Relaxed structures from a DFT study of the reaction O-AlEt2* + H2O → O-AlEt(OH)* + C2H6 (co-reactant's ligand exchange; following O-H* + AlEt3 → O-AlEt2* + C2H6; the grafted Al is bonded to one O and one OH of the surface) on amorphous InGaZnO4 with 6.9 OH per nm²

They can include metastable forms and reference structures, such as a clean host or a free molecule. Learned potentials proposed many of the starting structures, and made any amorphous part.

A slab (AlC2Ga12H19In12O56Zn12), relaxed in r2SCAN+rVV10 with the first 49 atoms held:
114
Lattice="10.829 0 0 0.3179 10.7511 0 0 0 27.5" pbc="T T F"
H 6.159 1.301 6.038
H 9.985 6.903 6
O 6.706 1.677 6.732
H 1.832 8.44 6.737
O 10.09 6.826 6.95
O 8.868 9.608 7.05
H 6.772 5.285 7.134
O 2.513 8.651 7.381
H 3.297 10.146 7.561
Zn 3.717 7.121 7.902
Zn 6.086 3.032 8.03
O 6.423 4.947 7.963
O 2.601 5.678 8.016
In 7.698 0.346 8.124
Zn 0.766 6.134 8.088
Ga 9.493 8.29 8.071
O 3.888 10.652 8.162
O 5.386 7.717 8.442
O 4.489 2.702 9.114
O 0.259 7.92 9.051
O 1.716 3.176 9.243
Zn 1.709 9.127 9.236
Ga 4.83 9.322 9.173
O 7.258 2.042 9.269
In 2.622 1.39 9.402
H 9.552 5.044 9.396
O 10.501 5.272 9.447
O 8.415 7.617 9.45
O 6.345 10.305 9.376
In 3.377 4.463 9.578
In 6.727 6.307 9.645
O 9.246 10.39 9.787
O 0.994 0.127 9.881
O 3.435 8.628 10.243
In 5.629 1.426 10.6
O 8.09 4.944 10.619
O 4.987 5.459 10.582
Ga 10.218 0.599 10.681
O 9.913 2.411 10.734
Zn 8.079 2.971 10.749
In 10.23 7.105 10.838
In 7.68 9.351 10.783
In 0.573 3.853 10.89
O 3.678 0.929 11.12
O 2.184 5.177 11.183
Zn 4.381 7.154 11.381
O 6.286 7.765 11.385
O 6.467 2.804 11.964
Zn 2.419 8.978 11.968
O 0.549 8.519 11.882
O 6.56 0.072 11.979
O 10.42 5.546 12.205
O 1.522 2.335 12.279
Zn 5.689 4.575 12.269
Ga 8.695 4.992 12.44
O 9.984 0.348 12.531
O 8.742 8.309 12.465
Ga 2.93 1.221 12.823
O 3.282 7.365 12.891
Ga 7.08 7.541 13.074
Ga 10.24 9.341 13.081
O 8.917 3.308 13.155
O 7.176 5.718 13.193
In 2.29 5.464 13.276
O 2.951 10.185 13.325
In 6.492 1.262 13.614
In 10.734 2.158 13.608
O 4.247 4.656 13.585
O 4.392 1.723 13.88
O 5.97 8.462 14.17
Zn 4.072 8.616 14.181
O 1 4.093 14.518
Ga 4.738 3.351 14.752
O 1.293 6.627 14.816
O 10.7 9.568 14.843
O 1.4 1.276 14.898
O 6.574 2.97 14.97
Ga 8.347 3.445 14.951
Zn 1.788 10.152 15.004
O 7.334 0.029 15.086
O 9.094 5.076 15.321
H 1.819 7.28 15.319
O 9.549 2.144 15.441
Ga 6.8 9.238 15.649
Ga 10.966 5.399 15.702
O 2.888 8.734 15.749
Zn 9.119 0.346 15.78
O 8.154 8.018 15.871
In 1.802 2.825 16.125
O 3.819 3.449 16.316
Zn 10.118 8.478 16.365
H 3.533 8.982 16.441
Ga 8.423 6.329 16.55
O 5.426 9.448 16.801
H 6.166 1.544 16.851
O 10.239 6.687 16.944
O 0.661 4.245 17.148
H 5.454 10.373 17.135
O 5.441 1.329 17.446
O 10.014 10.15 17.368
O 7.173 5.451 17.473
Al 4.285 2.576 17.829
H 6.49 6.013 17.849
O 2.627 1.803 17.862
H 0.836 4.654 17.999
H 9.45 10.178 18.144
H 2.146 1.472 18.621
H 5.618 4.097 19.339
C 4.599 3.698 19.4
H 3.942 4.577 19.367
C 4.415 2.97 20.74
H 5.08 2.105 20.82
H 3.394 2.596 20.864
H 4.621 3.612 21.602

A slab (AlC2Ga12H19In12O56Zn12), relaxed in r2SCAN+rVV10 with the first 49 atoms held:
114
Lattice="10.829 0 0 0.3179 10.7511 0 0 0 27.5" pbc="T T F"
H 6.159 1.301 6.038
H 9.985 6.903 6
O 6.706 1.677 6.732
H 1.832 8.44 6.737
O 10.09 6.826 6.95
O 8.868 9.608 7.05
H 6.772 5.285 7.134
O 2.513 8.651 7.381
H 3.297 10.146 7.561
Zn 3.717 7.121 7.902
Zn 6.086 3.032 8.03
O 6.423 4.947 7.963
O 2.601 5.678 8.016
In 7.698 0.346 8.124
Zn 0.766 6.134 8.088
Ga 9.493 8.29 8.071
O 3.888 10.652 8.162
O 5.386 7.717 8.442
O 4.489 2.702 9.114
O 0.259 7.92 9.051
O 1.716 3.176 9.243
Zn 1.709 9.127 9.236
Ga 4.83 9.322 9.173
O 7.258 2.042 9.269
In 2.622 1.39 9.402
H 9.552 5.044 9.396
O 10.501 5.272 9.447
O 8.415 7.617 9.45
O 6.345 10.305 9.376
In 3.377 4.463 9.578
In 6.727 6.307 9.645
O 9.246 10.39 9.787
O 0.994 0.127 9.881
O 3.435 8.628 10.243
In 5.629 1.426 10.6
O 8.09 4.944 10.619
O 4.987 5.459 10.582
Ga 10.218 0.599 10.681
O 9.913 2.411 10.734
Zn 8.079 2.971 10.749
In 10.23 7.105 10.838
In 7.68 9.351 10.783
In 0.573 3.853 10.89
O 3.678 0.929 11.12
O 2.184 5.177 11.183
Zn 4.381 7.154 11.381
O 6.286 7.765 11.385
O 6.467 2.804 11.964
Zn 2.419 8.978 11.968
O 0.577 8.484 11.886
O 6.55 0.06 11.958
O 1.503 2.348 12.124
Zn 5.735 4.609 12.212
O 10.408 5.517 12.22
O 8.789 8.329 12.404
O 9.992 0.347 12.525
Ga 8.69 4.948 12.455
Ga 2.86 1.19 12.829
O 3.288 7.355 12.895
Ga 7.165 7.543 13.117
Ga 10.302 9.347 13.079
O 8.872 3.267 13.235
In 2.242 5.506 13.249
O 7.193 5.704 13.21
O 3.06 10.118 13.329
In 10.771 2.177 13.528
O 4.265 4.76 13.526
In 6.488 1.192 13.601
O 4.439 1.755 13.729
Zn 4.12 8.623 14.145
O 6.016 8.485 14.225
O 1.651 1.358 14.484
O 1.102 4.048 14.547
Ga 4.655 3.375 14.552
O 1.254 6.613 14.821
O 10.887 9.617 14.819
Ga 8.387 3.259 15.05
O 7.827 10.73 14.954
O 6.523 2.81 15.207
O 8.432 7.791 15.201
Zn 1.988 10.322 15.219
H 1.846 7.254 15.273
O 9.699 2.028 15.447
O 9.148 4.828 15.543
Ga 7.161 9.121 15.532
O 2.918 8.641 15.727
Zn 9.274 0.24 15.77
Ga 0.246 5.256 15.778
In 1.995 2.6 16.101
Zn 10.345 8.294 16.087
O 4.06 3.175 16.274
Ga 8.49 6.334 16.391
H 3.345 8.667 16.59
O 4.884 0.636 16.741
Al 5.534 2.244 16.819
O 10.295 6.607 16.909
O 1.94 0.709 17.048
O 1.058 4.176 17.147
H 5.659 10.615 17.119
O 6.538 9.032 17.246
H 2.877 0.539 17.254
O 9.559 9.752 17.258
O 7.045 6.079 17.395
H 6.608 6.933 17.531
H 7.291 9.247 17.814
H 7.71 2.308 18.049
H 10.068 10.01 18.031
H 0.759 4.222 18.058
C 6.721 2.734 18.288
H 6.868 3.819 18.3
H 6.124 1.158 19.69
C 6.286 2.239 19.675
H 5.347 2.705 19.984
H 7.024 2.47 20.449
